Relaxed surfaces of Cr3HfIn2Ti2Tl4Se16 (C2)

Miller indices refer to the conventional cell with roughly a = 16.2 Å, b = 7.6 Å, c = 12.9 Å, beta = 105.5°. A slab's termination, or an adsorbate's site, needn't be the most stable one. Unless it was free, the lattice is the bulk crystal's, which may come from another functional.

A (100) slab with H added as an adsorbate (6 Cr, 1 H, 2 Hf, 4 In, 32 Se, 4 Ti and 8 Tl atoms, net moment 0.2 μB), relaxed in r2SCAN with the first 29 atoms held:
57
Lattice="7.6071 0 0 0 12.8637 0 0 0 30.5273" pbc="T T F"
Tl 7.515 1.177 6.597
Tl 7.578 7.443 6.583
Se 2.064 0.073 8.539
Se 2.032 6.389 8.625
Se 5.56 6.356 8.613
Se 3.861 9.617 8.604
Se 7.543 9.772 8.617
Se 5.571 12.844 8.65
Se 3.821 3.29 8.653
Se -0.001 3.377 8.716
In 7.587 1.053 10.143
Ti 3.84 1.326 10.12
Cr 1.949 4.312 10.115
Cr 5.67 4.313 10.125
In 0.002 7.46 10.134
Ti 3.831 7.563 10.105
Cr 5.654 10.735 10.098
Hf 1.995 10.792 10.083
Se 3.811 5.412 11.493
Se 2.003 2.228 11.609
Se 0.01 5.197 11.562
Se 5.623 8.651 11.588
Se 7.541 11.648 11.616
Se 3.876 11.913 11.552
Se 5.591 2.272 11.656
Se 2.051 8.6 11.661
Tl 0.042 1.007 14.03
Tl 7.567 7.362 14.006
Tl 3.845 9.854 14.002
Tl 3.753 3.453 14.015
Se 5.863 2.245 16.455
Se 3.806 5.611 16.543
Se 1.735 8.561 16.532
Se 0.045 11.884 16.52
Se 3.726 12.044 16.535
Se 1.806 2.161 16.558
Se 0.006 5.413 16.638
Se 5.866 8.592 16.577
In 3.785 9.702 17.882
In 3.796 3.347 17.956
Cr 1.929 6.461 18.003
Cr 5.677 6.455 18.013
Ti 0.047 9.933 17.958
Cr 1.856 0.105 18.054
Hf 5.715 0.164 18.072
Ti 0.056 3.324 18.053
Se 0.01 7.571 19.266
Se 3.803 7.437 19.444
Se 0.048 1.219 19.529
Se 5.795 4.401 19.51
Se 1.779 4.454 19.548
Se 1.814 10.851 19.512
Se 3.71 1.041 19.567
Se 5.879 10.8 19.558
H 0.046 7.465 20.734
Tl 3.806 9.682 21.498
Tl 3.786 3.394 21.567

A (100) slab with OH added as an adsorbate (6 Cr, 1 H, 2 Hf, 4 In, 1 O, 32 Se, 4 Ti and 8 Tl atoms, net moment 0.1 μB), relaxed in r2SCAN with the first 29 atoms held:
58
Lattice="7.6071 0 0 0 12.8637 0 0 0 30.5273" pbc="T T F"
Tl 7.515 1.177 6.597
Tl 7.578 7.443 6.583
Se 2.064 0.073 8.539
Se 2.032 6.389 8.625
Se 5.56 6.356 8.613
Se 3.861 9.617 8.604
Se 7.543 9.772 8.617
Se 5.571 12.844 8.65
Se 3.821 3.29 8.653
Se -0.001 3.377 8.716
In 7.587 1.053 10.143
Ti 3.84 1.326 10.12
Cr 1.949 4.312 10.115
Cr 5.67 4.313 10.125
In 0.002 7.46 10.134
Ti 3.831 7.563 10.105
Cr 5.654 10.735 10.098
Hf 1.995 10.792 10.083
Se 3.811 5.412 11.493
Se 2.003 2.228 11.609
Se 0.01 5.197 11.562
Se 5.623 8.651 11.588
Se 7.541 11.648 11.616
Se 3.876 11.913 11.552
Se 5.591 2.272 11.656
Se 2.051 8.6 11.661
Tl 0.042 1.007 14.03
Tl 7.567 7.362 14.006
Tl 3.845 9.854 14.002
Tl 3.767 3.499 14.005
Se 3.724 12.15 16.422
Se 1.828 2.214 16.519
Se 5.847 2.271 16.458
Se 1.795 8.54 16.465
Se 5.797 8.597 16.456
Se 0.063 11.796 16.539
Se 0.001 5.4 16.596
Se 3.78 5.696 16.625
Ti 0.008 9.48 17.889
In 3.779 9.95 17.876
Cr 1.841 0.12 18.006
Hf 5.801 0.066 17.996
Ti 0.048 3.202 18.002
In 3.796 3.399 18.015
Cr 1.743 6.474 18.013
Cr 5.829 6.484 17.978
Se 3.822 7.492 19.125
Se 1.76 10.847 19.412
Se 3.734 1.05 19.502
Se 0.041 1.205 19.52
Se 1.72 4.469 19.534
Se 5.837 4.45 19.498
Se 7.582 7.572 19.469
Se 5.834 10.759 19.518
O 3.989 7.938 20.953
H 4.914 7.718 21.14
Tl 3.775 3.384 21.521
Tl 3.686 10.567 21.667

A (100) slab (6 Cr, 2 Hf, 4 In, 32 Se, 4 Ti and 8 Tl atoms), relaxed in r2SCAN with the first 29 atoms held:
56
Lattice="7.6071 0 0 0 12.8637 0 0 0 30.5273" pbc="T T F"
Tl 7.515 1.177 6.597
Tl 7.578 7.443 6.583
Se 2.064 0.073 8.539
Se 2.032 6.389 8.625
Se 5.56 6.356 8.613
Se 3.861 9.617 8.604
Se 7.543 9.772 8.617
Se 5.571 12.844 8.65
Se 3.821 3.29 8.653
Se -0.001 3.377 8.716
In 7.587 1.053 10.143
Ti 3.84 1.326 10.12
Cr 1.949 4.312 10.115
Cr 5.67 4.313 10.125
In 0.002 7.46 10.134
Ti 3.831 7.563 10.105
Cr 5.654 10.735 10.098
Hf 1.995 10.792 10.083
Se 3.811 5.412 11.493
Se 2.003 2.228 11.609
Se 0.01 5.197 11.562
Se 5.623 8.651 11.588
Se 7.541 11.648 11.616
Se 3.876 11.913 11.552
Se 5.591 2.272 11.656
Se 2.051 8.6 11.661
Tl 0.042 1.007 14.03
Tl 7.567 7.362 14.006
Tl 3.845 9.854 14.002
Tl 3.762 3.5 14.034
Se 5.864 2.259 16.389
Se 1.796 8.582 16.398
Se 5.813 8.625 16.443
Se 3.747 12.07 16.437
Se 1.831 2.205 16.462
Se 3.822 5.663 16.493
Se 0.083 11.806 16.494
Se 0.017 5.446 16.557
Ti 0.041 3.293 17.939
In 3.813 3.402 17.924
Cr 1.876 6.542 17.933
Cr 5.76 6.542 17.942
Ti 0.04 9.533 17.931
In 3.791 9.794 17.908
Cr 1.86 0.12 17.953
Hf 5.81 0.066 17.963
Se 3.812 7.475 19.343
Se 3.752 1.082 19.433
Se 0.069 1.238 19.447
Se 1.763 4.497 19.446
Se 5.848 4.463 19.43
Se 0.025 7.566 19.402
Se 1.778 10.875 19.399
Se 5.879 10.783 19.51
Tl 3.787 3.409 21.475
Tl 3.717 9.697 21.458
